Relaxed structures from a DFT study of the gas-phase ligand exchange SiH3N(CH3)2 + AlH3 → SiH4 + AlH2(N(CH3)2)

They can include metastable forms and fragments. Learned potentials proposed many of the starting structures.

The reactants' complex (1 Al, 2 C, 12 H, 1 N and 1 Si atoms, singlet), relaxed in ωB97X-D3(BJ):
17
pbc="F F F"
C 0.882 -0.114 1.293
H 0.981 0.822 1.87
H 0.375 -0.87 1.909
H 1.883 -0.491 1.039
N 0.11 0.104 0.049
C 0.837 1.007 -0.871
H 1.77 0.521 -1.197
H 0.223 1.201 -1.76
H 1.08 1.962 -0.377
Si -1.536 0.712 0.403
H -1.39 2.158 0.723
H -2.062 -0.011 1.577
H -2.359 0.538 -0.811
Al -0.159 -1.698 -0.873
H -0.577 -1.247 -2.353
H 1.291 -2.354 -0.685
H -1.349 -2.24 0.065
